Relaxed crystal structures

ZnSiAs2 (I-42d), relaxed in PBEsol:
{"group": "I-42d", "cell": {"a": 5.586, "c": 10.912}, "sites": [["Zn", "4a", 0, 0, 0], ["Si", "4b", 0, 0, 0.5], ["As", "8d", 0.2606, 0.25, 0.125]]}

GaSi2As (I-42d), relaxed in HSE06:
{"group": "I-42d", "cell": {"a": 5.578, "c": 11.101}, "sites": [["Ga", "4a", 0, 0, 0], ["As", "4b", 0, 0, 0.5], ["Si", "8d", 0.2491, 0.25, 0.125]]}
